Relaxed crystal structures

VCl2F2 (P2/c), relaxed in r2SCAN+rVV10:
{"group": "P2/c", "cell": {"a": 5.304, "b": 7.451, "c": 4.84, "beta": 99.06}, "sites": [["V", "2e", 0, 0.1358, 0.25], ["Cl", "4g", 0.2616, 0.3267, 0.4676], ["F", "4g", 0.1894, 0.0719, 0.9669]]}

Rb3VCl5 (P63/mcm), relaxed in r2SCAN+rVV10:
{"group": "P6_3/mcm", "cell": {"a": 9.124, "c": 6.828}, "sites": [["Rb", "6g", 0.5831, 0, 0.25], ["V", "2b", 0, 0, 0], ["Cl", "6g", 0.2063, 0, 0.25], ["Cl", "4d", "1/3", "2/3", 0]]}

K3VCl5 (P63/mcm), relaxed in r2SCAN+rVV10:
{"group": "P6_3/mcm", "cell": {"a": 8.722, "c": 6.799}, "sites": [["K", "6g", 0.5806, 0, 0.25], ["V", "2b", 0, 0, 0], ["Cl", "6g", 0.2145, 0, 0.25], ["Cl", "4d", "1/3", "2/3", 0]]}

TlVCl3 (P63/mmc), relaxed in r2SCAN+rVV10:
{"group": "P6_3/mmc", "cell": {"a": 6.886, "c": 5.852}, "sites": [["Tl", "2d", "1/3", "2/3", 0.75], ["V", "2a", 0, 0, 0], ["Cl", "6h", 0.1656, 0.3312, 0.25]]}

Tl3VCl5 (P63/mcm), relaxed in r2SCAN+rVV10:
{"group": "P6_3/mcm", "cell": {"a": 8.969, "c": 6.686}, "sites": [["Tl", "6g", 0.5791, 0, 0.25], ["V", "2b", 0, 0, 0], ["Cl", "6g", 0.2102, 0, 0.25], ["Cl", "4d", "1/3", "2/3", 0]]}

Tl5V2Cl9 (F222), relaxed in r2SCAN+rVV10:
{"group": "F222", "cell": {"a": 15.302, "b": 19.82, "c": 5.726}, "sites": [["Tl", "4a", 0, 0, 0], ["Tl", "16k", 0.1115, 0.1707, 0.4759], ["V", "8i", 0.25, 0.0004, 0.25], ["Cl", "8e", 0.6173, 0, 0], ["Cl", "16k", 0.1861, 0.087, -0.0021], ["Cl", "8f", 0, 0.1911, 0], ["Cl", "4c", 0.25, 0.25, 0.25]]}

CsVCl2F (Cmcm), relaxed in r2SCAN+rVV10:
{"group": "Cmcm", "cell": {"a": 7.037, "b": 12.17, "c": 5.733}, "sites": [["Cs", "4c", 0, 0.6628, 0.25], ["V", "4a", 0, 0, 0], ["F", "4c", 0, 0.1208, 0.25], ["Cl", "8g", 0.242, 0.9099, 0.25]]}

Cs5V2Cl9 (F222), relaxed in r2SCAN+rVV10:
{"group": "F222", "cell": {"a": 16.795, "b": 20.945, "c": 5.827}, "sites": [["Cs", "4a", 0, 0, 0], ["Cs", "16k", 0.117, 0.1675, 0.5075], ["V", "8i", 0.25, 0.0002, 0.25], ["Cl", "8e", 0.6287, 0, 0], ["Cl", "16k", 0.1917, 0.082, -0.0008], ["Cl", "8f", 0, 0.1789, 0], ["Cl", "4c", 0.25, 0.25, 0.25]]}

CsVCl2F (C2/m), relaxed in r2SCAN+rVV10:
{"group": "C2/m", "cell": {"a": 12.105, "b": 7.074, "c": 5.761, "beta": 101.83}, "sites": [["Cs", "4i", 0.3363, 0, 0.1844], ["V", "2a", 0, 0, 0], ["V", "2c", 0, 0, 0.5], ["Cl", "8j", 0.0936, 0.2389, 0.2894], ["F", "4i", 0.124, 0, 0.8048]]}
